Relaxed structures: P4mm BaTiO3(100) on P21/c Ca3WO6(001)

2 cells of BaTiO3(100) on 1 of Ca3WO6(001), with [01-1] along [100]; the film is strained by +2.7% and −2.7% in the plane and +0.6% along its normal. The learned potential PET-MAD placed the film on the substrate, for up to three pairs of terminations. DFT then relaxed up to 6 Å on each side of the interface, with the rest of the substrate held and the rest of the film rigid, and the same atoms of each slab alone.

The interface (10 Ba, 15 Ca, 60 O, 10 Ti and 5 W atoms), relaxed in r2SCAN+rVV10:
100
Lattice="5.5181 0 0 0 5.8114 0 0 0 51.84" pbc="T T F"
O 0.948 4.418 6.731
O 1.636 1.131 7.261
Ca 2.792 3.073 7.301
W 0.288 5.799 7.7
O 4.601 1.487 7.894
O 4.194 4.713 8.006
Ca 3.065 0.414 9.361
Ca 5.452 3.156 9.421
O 0.895 5.412 9.371
O 2.243 2.666 9.605
O 3.798 4.499 10.9
O 4.402 1.844 10.981
W 2.839 2.919 11.415
Ca 0.091 5.791 11.489
O 1.284 3.922 11.837
O 1.936 1.302 11.999
O 3.485 3.217 13.227
Ca 0.178 2.558 13.376
Ca 2.752 5.464 13.473
O 4.964 0.311 13.621
O 0.994 4.208 14.85
O 1.647 1.016 15.012
W 0.073 0 15.416
Ca 2.833 2.906 15.416
O 4.019 4.796 15.82
O 4.671 1.604 15.982
O 0.702 5.5 17.211
Ca 2.913 0.348 17.36
Ca 5.487 3.253 17.456
O 2.18 2.595 17.605
O 3.729 4.51 18.833
O 4.381 1.89 18.995
Ca 0.049 0 19.4
W 2.808 2.906 19.4
O 1.235 3.922 19.804
O 1.887 1.302 19.966
O 3.457 3.232 21.177
Ca 0.133 2.56 21.364
Ca 2.687 5.46 21.468
O 4.907 0.307 21.572
O 0.916 4.201 22.887
O 1.591 0.974 23.014
Ca 2.823 2.878 23.321
W 5.48 0.003 23.367
O 3.878 4.867 23.728
O 4.683 1.663 23.875
O 0.449 5.542 25.259
Ca 2.772 0.305 25.403
O 2.332 2.646 25.43
Ca 0.037 3.147 25.46
O 4.245 1.362 27.02
O 4.071 4.291 27.003
Ti 0.051 0.06 27.242
Ti 2.719 2.997 27.175
O 1.432 1.23 27.346
O 1.315 4.18 27.349
O 2.814 2.784 29.237
Ba 5.511 2.855 29.23
O 5.448 5.698 29.194
Ba 2.766 5.766 29.23
Ti 5.51 0.035 31.221
O 1.351 1.303 31.189
O 4.152 1.301 31.226
Ti 2.765 2.947 31.188
O 1.396 4.221 31.185
O 4.129 4.214 31.223
O 2.752 2.78 33.193
Ba 0.002 2.866 33.195
O 5.511 5.686 33.193
Ba 2.761 5.771 33.195
Ti 0.003 0.052 35.197
O 1.358 1.288 35.193
O 4.151 1.301 35.194
Ti 2.762 2.958 35.197
O 1.392 4.207 35.194
O 4.117 4.194 35.193
O 2.752 2.78 37.191
Ba 0.002 2.866 37.194
O 5.511 5.686 37.191
Ba 2.761 5.771 37.194
Ti 0.003 0.052 39.196
O 1.358 1.288 39.191
O 4.151 1.301 39.192
Ti 2.762 2.958 39.196
O 1.392 4.207 39.192
O 4.117 4.194 39.191
O 2.754 2.781 41.167
Ba 5.517 2.863 41.163
O 5.513 5.686 41.167
Ba 2.758 5.769 41.163
Ti 5.516 0.01 43.216
O 1.363 1.33 43.201
O 4.147 1.329 43.201
Ti 2.757 2.916 43.216
O 1.388 4.234 43.201
O 4.122 4.235 43.201
O 2.755 2.776 45.11
Ba -0.001 2.877 45.071
O 5.514 5.682 45.11
Ba 2.759 5.782 45.071

The strained slab of P4mm BaTiO3(100) alone (10 Ba, 30 O and 10 Ti atoms), relaxed in r2SCAN+rVV10:
50
Lattice="5.5181 0 0 0 5.8114 0 0 0 32" pbc="T T F"
O 1.352 1.235 7.06
O 4.16 1.235 7.06
O 1.401 4.14 7.06
O 4.112 4.141 7.061
Ti 5.514 0.047 7.175
Ti 2.756 2.952 7.175
Ba 5.515 2.854 8.973
Ba 2.755 5.76 8.973
O 2.756 2.774 9.053
O 5.515 5.68 9.053
O 1.358 1.295 11.049
O 4.153 1.296 11.048
O 1.394 4.202 11.048
O 4.117 4.201 11.049
Ti 5.515 0.051 11.063
Ti 2.756 2.957 11.063
O 2.751 2.78 13.03
Ba 0 2.865 13.033
O 5.51 5.685 13.03
Ba 2.759 5.771 13.033
Ti 0.001 0.052 15.035
O 1.357 1.288 15.03
O 4.15 1.3 15.031
Ti 2.76 2.957 15.035
O 1.391 4.206 15.031
O 4.116 4.193 15.03
O 2.751 2.78 17.029
Ba 0 2.865 17.031
O 5.51 5.685 17.029
Ba 2.759 5.771 17.031
Ti 0.001 0.052 19.033
O 1.357 1.288 19.029
O 4.15 1.3 19.029
Ti 2.76 2.957 19.033
O 1.391 4.206 19.029
O 4.116 4.193 19.029
O 2.753 2.78 21.005
Ba 5.516 2.862 21
O 5.512 5.685 21.005
Ba 2.757 5.768 21
O 1.361 1.329 23.038
O 4.146 1.328 23.039
O 1.387 4.234 23.039
O 4.12 4.235 23.038
Ti 5.514 0.009 23.053
Ti 2.755 2.915 23.053
O 2.753 2.776 24.948
Ba 5.516 2.876 24.909
O 5.512 5.681 24.948
Ba 2.757 5.781 24.909

The interface (10 Ba, 15 Ca, 60 O, 10 Ti and 5 W atoms), relaxed in r2SCAN+rVV10:
100
Lattice="5.5181 0 0 0 5.8114 0 0 0 51.2" pbc="T T F"
O 0.672 5.48 6.547
Ca 2.68 0.311 6.888
O 2.389 2.595 6.869
Ca 0.253 3.37 6.912
O 3.769 4.553 8.163
O 4.558 1.985 8.346
Ca 0.073 0.022 8.675
W 2.929 2.909 8.669
O 1.299 3.881 9.052
O 2.031 1.234 9.152
O 3.476 3.202 10.498
Ca 0.183 2.562 10.623
Ca 2.757 5.456 10.722
O 4.964 0.319 10.882
O 0.994 4.208 12.099
O 1.647 1.016 12.261
W 0.073 0 12.666
Ca 2.833 2.906 12.666
O 4.019 4.796 13.07
O 4.671 1.604 13.232
O 0.702 5.5 14.461
Ca 2.913 0.348 14.609
Ca 5.487 3.253 14.706
O 2.18 2.595 14.854
O 3.729 4.51 16.083
O 4.381 1.89 16.245
Ca 0.049 0 16.649
W 2.808 2.906 16.649
O 1.235 3.922 17.053
O 1.887 1.302 17.216
O 3.436 3.217 18.444
Ca 0.129 2.558 18.593
Ca 2.703 5.464 18.689
O 4.915 0.311 18.838
O 0.945 4.208 20.066
O 1.63 0.983 20.257
W 0.021 0.016 20.645
Ca 2.79 2.902 20.574
O 4.641 1.639 21.102
O 3.972 4.787 21.053
O 0.586 5.549 22.471
Ca 2.825 0.341 22.565
Ca 5.419 3.291 22.619
O 2.076 2.617 22.726
O 4.21 1.817 23.893
O 3.688 4.428 24.032
W 2.745 2.917 24.438
Ca 5.443 0.161 24.777
O 1.036 3.621 24.902
O 2.03 1.059 24.955
O 3.64 2.77 26.326
O 3.939 5.525 26.644
Ti 2.402 0.624 26.737
Ti 5.37 3.546 26.787
O 1.099 5.15 26.913
O 0.872 2.144 27.028
Ba 2.48 3.638 28.733
O 5.12 3.709 28.696
Ba 5.2 0.695 28.804
O 2.522 0.86 28.793
Ti 2.459 0.648 30.727
O 1.053 2.31 30.739
O 1.088 5.189 30.722
O 3.857 2.294 30.776
Ti 5.207 3.554 30.775
O 3.808 5.177 30.776
Ba 5.215 0.732 32.738
O 2.447 0.818 32.736
Ba 2.456 3.638 32.738
O 5.207 3.723 32.736
Ti 2.457 0.64 34.74
O 1.053 2.309 34.736
O 3.847 2.297 34.737
Ti 5.216 3.546 34.74
O 1.088 5.203 34.737
O 3.812 5.215 34.736
Ba 5.215 0.732 36.737
O 2.447 0.818 36.734
Ba 2.456 3.638 36.737
O 5.207 3.723 36.734
Ti 2.457 0.64 38.739
O 1.053 2.309 38.735
O 3.847 2.297 38.735
Ti 5.216 3.546 38.739
O 1.088 5.203 38.735
O 3.812 5.215 38.735
Ba 5.213 0.735 40.706
O 2.449 0.817 40.711
Ba 2.454 3.641 40.706
O 5.208 3.723 40.711
O 1.058 2.268 42.744
O 3.843 2.269 42.744
O 1.083 5.175 42.744
O 3.817 5.174 42.744
Ti 2.452 0.682 42.759
Ti 5.211 3.588 42.759
Ba 5.213 0.721 44.614
Ba 2.454 3.627 44.614
O 2.45 0.822 44.654
O 5.209 3.727 44.654

The interface (10 Ba, 15 Ca, 60 O, 10 Ti and 5 W atoms), relaxed in r2SCAN+rVV10:
100
Lattice="5.5181 0 0 0 5.8114 0 0 0 51.84" pbc="T T F"
O 0.672 5.48 6.815
O 2.389 2.595 7.137
Ca 2.68 0.311 7.155
Ca 0.253 3.37 7.18
O 3.769 4.553 8.431
O 4.558 1.985 8.614
Ca 0.073 0.022 8.943
W 2.929 2.909 8.937
O 1.299 3.881 9.32
O 2.031 1.234 9.42
O 3.476 3.202 10.765
Ca 0.183 2.562 10.891
Ca 2.757 5.456 10.989
O 4.964 0.319 11.15
O 0.994 4.208 12.367
O 1.647 1.016 12.529
W 0.073 0 12.934
Ca 2.833 2.906 12.934
O 4.019 4.796 13.338
O 4.671 1.604 13.5
O 0.702 5.5 14.728
Ca 2.913 0.348 14.877
Ca 5.487 3.253 14.973
O 2.18 2.595 15.122
O 3.729 4.51 16.351
O 4.381 1.89 16.513
Ca 0.049 0 16.917
W 2.808 2.906 16.917
O 1.235 3.922 17.321
O 1.887 1.302 17.483
O 3.436 3.217 18.712
Ca 0.129 2.558 18.86
Ca 2.703 5.464 18.957
O 4.915 0.311 19.106
O 0.945 4.208 20.334
O 1.593 1.014 20.497
Ca 2.811 2.892 20.87
W 0.021 5.804 20.905
O 3.965 4.796 21.33
O 4.634 1.597 21.495
O 0.65 5.487 22.69
Ca 2.838 0.323 22.895
O 2.245 2.663 23.025
Ca 5.467 3.234 22.982
O 3.731 4.48 24.507
O 4.355 1.912 24.604
W 2.705 2.88 24.85
Ca 0.016 0.015 24.866
O 1.846 1.214 25.096
O 1.161 3.908 25.074
O 2.905 2.912 26.871
Ba 0.038 2.75 27.076
Ba 2.775 5.669 27.067
O 5.481 5.769 27.197
O 1.445 1.448 29.027
O 1.415 4.31 29.041
Ti 0.021 5.585 29.029
O 4.131 1.424 29.081
Ti 2.805 2.713 29.121
O 4.181 4.284 29.093
O 2.781 2.841 31.044
Ba 0.037 2.763 31.06
Ba 2.789 5.674 31.058
O 0.036 5.768 31.092
O 1.428 1.423 33.053
O 4.152 1.436 33.053
Ti 2.797 2.672 33.057
O 1.393 4.341 33.053
O 4.187 4.329 33.053
Ti 0.038 5.577 33.057
Ba 0.037 2.764 35.053
O 2.787 2.849 35.051
Ba 2.796 5.67 35.053
O 0.028 5.755 35.051
O 1.428 1.423 37.052
O 4.152 1.436 37.051
Ti 2.797 2.672 37.055
O 1.393 4.341 37.051
O 4.187 4.329 37.052
Ti 0.038 5.577 37.055
O 2.787 2.849 39.049
O 0.028 5.755 39.049
Ba 0.037 2.764 39.052
Ba 2.796 5.67 39.052
O 1.433 1.428 41.034
O 4.152 1.428 41.033
Ti 2.792 2.67 41.019
O 1.393 4.334 41.033
O 4.192 4.334 41.034
Ti 0.033 5.576 41.019
O 2.793 2.85 43.024
O 0.034 5.756 43.024
Ba 0.034 2.772 43.105
Ba 2.793 5.677 43.105
Ti 2.794 2.674 44.908
Ti 0.035 5.58 44.908
O 1.442 1.486 45.03
O 4.148 1.484 45.03
O 1.389 4.389 45.03
O 4.201 4.391 45.03

The strained slab of P4mm BaTiO3(100) alone (10 Ba, 30 O and 10 Ti atoms), relaxed in r2SCAN+rVV10:
50
Lattice="5.5181 0 0 0 5.8114 0 0 0 32" pbc="T T F"
Ba 0.033 2.76 7.092
O 2.788 2.853 7.051
Ba 2.791 5.664 7.092
O 0.03 5.757 7.05
Ti 2.791 2.716 8.95
Ti 0.032 5.622 8.949
O 1.421 1.396 8.964
O 4.157 1.398 8.963
O 1.397 4.303 8.964
O 4.18 4.303 8.964
Ba 0.031 2.767 11
O 2.787 2.847 10.988
Ba 2.79 5.672 10.999
O 0.028 5.753 10.989
O 1.425 1.422 12.969
O 4.15 1.435 12.968
Ti 2.794 2.671 12.972
O 1.391 4.34 12.968
O 4.184 4.328 12.969
Ti 0.035 5.576 12.972
Ba 0.034 2.763 14.969
O 2.785 2.848 14.966
Ba 2.793 5.669 14.969
O 0.026 5.754 14.966
O 1.425 1.422 16.967
O 4.15 1.435 16.966
Ti 2.794 2.671 16.971
O 1.391 4.34 16.966
O 4.184 4.328 16.967
Ti 0.035 5.576 16.971
Ba 0.034 2.763 18.967
O 2.785 2.848 18.965
Ba 2.793 5.669 18.967
O 0.026 5.754 18.965
O 1.43 1.427 20.949
O 4.15 1.427 20.949
Ti 2.789 2.669 20.934
O 1.391 4.333 20.949
O 4.189 4.333 20.949
Ti 0.03 5.575 20.934
O 2.79 2.849 22.939
O 0.031 5.755 22.939
Ba 0.031 2.77 23.02
Ba 2.79 5.676 23.02
Ti 2.792 2.673 24.823
Ti 0.033 5.579 24.823
O 1.439 1.485 24.945
O 4.145 1.482 24.945
O 1.386 4.388 24.945
O 4.198 4.39 24.945
